Relaxed structures: Pm-3m LaMg(110) on R3m GeTe(11-20)

7 cells of LaMg(110) on 6 of GeTe(11-20), with [2-21] along [2-201]; the film is strained by +3.0% and −2.9% in the plane and −0.4% along its normal. The learned potential PET-MAD placed the film on the substrate, for up to three pairs of terminations. DFT then relaxed up to 6 Å on each side of the interface, with the rest of the substrate held and the rest of the film rigid, and the same atoms of each slab alone.

The interface (66 Ge, 35 La, 35 Mg and 66 Te atoms), relaxed in r2SCAN+rVV10:
202
Lattice="0.562 12.0039 0 -12.9585 0 0 0 0 48" pbc="T T F"
Te -8.854 2.761 6.749
Te -4.534 2.761 6.749
Te -0.215 2.761 6.749
Te -8.573 8.762 6.749
Te -4.253 8.762 6.749
Te 0.066 8.762 6.749
Ge -8.939 0.068 7.019
Ge -4.619 0.068 7.019
Ge -0.3 0.068 7.019
Ge -8.658 6.07 7.019
Ge -4.338 6.07 7.019
Ge -0.019 6.07 7.019
Ge -10.879 2.937 8.63
Ge -6.559 2.937 8.63
Ge -2.24 2.937 8.63
Ge -10.598 8.939 8.63
Ge -6.278 8.939 8.63
Ge -1.959 8.939 8.63
Te -10.875 5.783 8.822
Te -6.555 5.783 8.822
Te -2.236 5.783 8.822
Te -10.594 11.785 8.822
Te -6.274 11.785 8.822
Te -1.955 11.785 8.822
Te -8.817 2.795 11.016
Te -4.497 2.795 11.016
Te -0.178 2.795 11.016
Te -8.536 8.796 11.016
Te -4.216 8.796 11.016
Te 0.103 8.796 11.016
Ge -8.726 0.078 11.095
Ge -4.406 0.078 11.095
Ge -0.087 0.078 11.095
Ge -8.445 6.08 11.095
Ge -4.125 6.08 11.095
Ge 0.194 6.08 11.095
Ge -10.677 2.988 13.079
Ge -6.358 2.988 13.079
Ge -2.038 2.988 13.079
Te -10.825 5.795 13.079
Te -6.506 5.795 13.079
Te -2.186 5.795 13.079
Ge -10.396 8.99 13.079
Ge -6.077 8.99 13.079
Ge -1.757 8.99 13.079
Te -10.544 11.797 13.079
Te -6.225 11.797 13.079
Te -1.905 11.797 13.079
Te -8.806 2.794 15.168
Te -4.487 2.794 15.168
Te -0.167 2.794 15.168
Ge -8.377 5.989 15.168
Ge -4.057 5.989 15.168
Ge 0.262 5.989 15.168
Te -8.525 8.796 15.168
Te -4.206 8.796 15.168
Te 0.114 8.796 15.168
Ge -8.096 11.991 15.168
Ge -3.776 11.991 15.168
Ge 0.543 11.991 15.168
Ge -10.677 2.988 17.256
Ge -6.358 2.988 17.256
Ge -2.038 2.988 17.256
Te -10.825 5.795 17.256
Te -6.506 5.795 17.256
Te -2.186 5.795 17.256
Ge -10.396 8.99 17.256
Ge -6.077 8.99 17.256
Ge -1.757 8.99 17.256
Te -10.544 11.797 17.256
Te -6.225 11.797 17.256
Te -1.905 11.797 17.256
Te -8.806 2.794 19.344
Te -4.487 2.794 19.344
Te -0.167 2.794 19.344
Ge -8.377 5.989 19.344
Ge -4.057 5.989 19.344
Ge 0.262 5.989 19.344
Te -8.525 8.796 19.344
Te -4.206 8.796 19.344
Te 0.114 8.796 19.344
Ge -8.096 11.991 19.344
Ge -3.776 11.991 19.344
Ge 0.543 11.991 19.344
Ge -10.677 2.988 21.433
Ge -6.358 2.988 21.433
Ge -2.038 2.988 21.433
Te -10.825 5.795 21.433
Te -6.506 5.795 21.433
Te -2.186 5.795 21.433
Ge -10.396 8.99 21.433
Ge -6.077 8.99 21.433
Ge -1.757 8.99 21.433
Te -10.544 11.797 21.433
Te -6.225 11.797 21.433
Te -1.905 11.797 21.433
Ge -8.251 11.968 23.437
Ge 0.4 11.984 23.439
Te -0.144 2.762 23.529
Te -8.496 8.725 23.518
Te -4.472 2.742 23.573
Te -8.809 2.764 23.593
Ge -8.391 5.882 23.556
Ge 0.011 5.927 23.55
Te -4.232 8.735 23.637
Te 0.032 8.737 23.576
Ge -3.827 11.937 23.575
Ge -4.259 5.907 23.714
Ge -10.563 8.937 25.346
Te -10.552 11.696 25.316
Ge -6.487 2.978 25.543
Ge -2.045 2.918 25.616
Te -6.561 5.717 25.623
Ge -6.241 8.839 25.551
Ge -1.828 8.987 25.648
Te -6.345 11.676 25.623
Te -1.898 11.76 25.586
Ge -10.747 2.928 25.692
Te -11.008 5.695 25.673
Te -2.151 5.714 25.687
Te -4.443 2.933 27.743
Te -8.997 8.598 27.735
Te -0.114 2.397 27.891
Te -9.017 2.541 27.904
La -4.197 11.531 27.858
Te -4.522 8.288 27.974
Ge -10.064 6.23 28.22
Te -0.182 9.103 28.239
La -0.207 5.605 28.314
Ge -7.474 11.273 28.327
La -10.514 11.538 28.381
Mg -4.647 5.644 29.23
Mg -2.279 2.747 29.707
Mg -10.819 8.095 30.192
La -6.927 8.844 30.156
Ge -6.039 11.927 30.192
La -9.51 4.475 30.394
La -2.443 8.203 30.4
Mg -8.933 1.136 30.452
La -5.73 2.694 30.586
Mg -12.306 1.71 30.746
Ge -2.353 5.259 30.74
Mg 0.024 10.634 30.818
Ge -6.755 5.623 31.045
Mg -3.89 11.263 31.243
Ge -2.193 0.804 31.591
Mg -9.837 10.875 31.854
La -1.206 3.502 33.037
La -4.49 5.489 33.107
Mg -5.124 8.871 33.2
La -6.67 11.937 33.194
Mg -0.033 0.188 33.348
Mg -7.393 3.72 33.301
Mg -11.257 5.371 33.327
Mg -1.475 6.864 33.328
La -8.218 7.128 33.265
Mg -4.153 1.596 33.435
La -10.258 2.061 33.401
La -11.706 8.75 33.429
La -2.225 10.342 33.554
Mg -8.433 1.075 36.124
La -1.953 1.075 36.124
Mg -12.055 2.79 36.124
La -5.575 2.79 36.124
La -9.198 4.505 36.124
Mg -2.718 4.505 36.124
Mg -6.341 6.22 36.124
La 0.139 6.22 36.124
Mg -9.963 7.934 36.124
La -3.484 7.934 36.124
La -7.106 9.649 36.124
Mg -0.626 9.649 36.124
La -10.728 11.364 36.124
Mg -4.248 11.364 36.124
La -6.621 0.222 38.902
Mg -0.137 0.223 38.925
La -10.243 1.937 38.902
Mg -3.759 1.937 38.925
Mg -7.381 3.652 38.925
La -0.907 3.652 38.902
Mg -11.004 5.367 38.925
La -4.529 5.367 38.902
La -8.151 7.082 38.902
Mg -1.667 7.082 38.925
La -11.773 8.796 38.902
Mg -5.29 8.797 38.925
Mg -8.912 10.512 38.925
La -2.437 10.511 38.902
Mg -8.435 1.074 41.583
La -1.957 1.071 41.594
Mg -12.058 2.788 41.583
La -5.579 2.786 41.594
La -9.201 4.501 41.594
Mg -2.721 4.503 41.583
Mg -6.343 6.218 41.583
La 0.135 6.216 41.594
Mg -9.966 7.933 41.583
La -3.487 7.931 41.594
La -7.109 9.646 41.594
Mg -0.629 9.648 41.583
La -10.732 11.36 41.594
Mg -4.251 11.363 41.583

The strained slab of Pm-3m LaMg(110) alone (35 La and 35 Mg atoms), relaxed in r2SCAN+rVV10:
70
Lattice="0.562 12.0039 0 -12.9585 0 0 0 0 24" pbc="T T F"
Mg -8.174 0.668 6.47
Mg -11.797 2.384 6.469
Mg -2.459 4.096 6.47
Mg -6.081 5.811 6.469
Mg -9.706 7.53 6.468
Mg -0.367 9.241 6.471
Mg -3.99 10.956 6.47
La -1.695 0.666 6.577
La -5.315 2.381 6.578
La -8.941 4.099 6.578
La -12.56 5.811 6.579
La -3.224 7.526 6.577
La -6.847 9.241 6.576
La -10.47 10.959 6.577
La -9.985 1.527 9.222
La -0.648 3.242 9.224
La -4.27 4.956 9.223
La -7.893 6.672 9.221
La -11.514 8.386 9.225
La -2.178 10.101 9.224
La -5.8 11.816 9.223
Mg -3.504 1.527 9.253
Mg -7.127 3.243 9.252
Mg -10.75 4.957 9.254
Mg -1.413 6.672 9.253
Mg -5.035 8.387 9.252
Mg -8.657 10.102 9.251
Mg -12.28 11.816 9.253
Mg -8.174 0.667 12.006
La -1.695 0.667 12.006
Mg -11.796 2.382 12.006
La -5.317 2.382 12.006
La -8.939 4.097 12.006
Mg -2.46 4.097 12.006
La -12.561 5.811 12.006
Mg -6.082 5.811 12.006
Mg -9.704 7.526 12.006
La -3.225 7.526 12.006
La -6.847 9.241 12.006
Mg -0.368 9.241 12.006
La -10.469 10.956 12.006
Mg -3.99 10.956 12.006
La -9.985 1.529 14.784
Mg -3.501 1.529 14.807
Mg -7.123 3.244 14.807
La -0.648 3.244 14.784
Mg -10.745 4.959 14.807
La -4.27 4.959 14.784
La -7.892 6.673 14.784
Mg -1.409 6.674 14.807
La -11.515 8.388 14.784
Mg -5.031 8.389 14.807
Mg -8.653 10.103 14.807
La -2.178 10.103 14.784
Mg -12.275 11.818 14.807
La -5.8 11.818 14.784
Mg -8.177 0.665 17.464
La -1.699 0.663 17.476
Mg -11.799 2.38 17.464
La -5.321 2.378 17.476
La -8.943 4.093 17.476
Mg -2.463 4.095 17.464
La -12.565 5.808 17.476
Mg -6.085 5.81 17.464
Mg -9.707 7.525 17.464
La -3.229 7.522 17.476
La -6.851 9.237 17.476
Mg -0.371 9.24 17.464
La -10.473 10.952 17.476
Mg -3.993 10.955 17.464
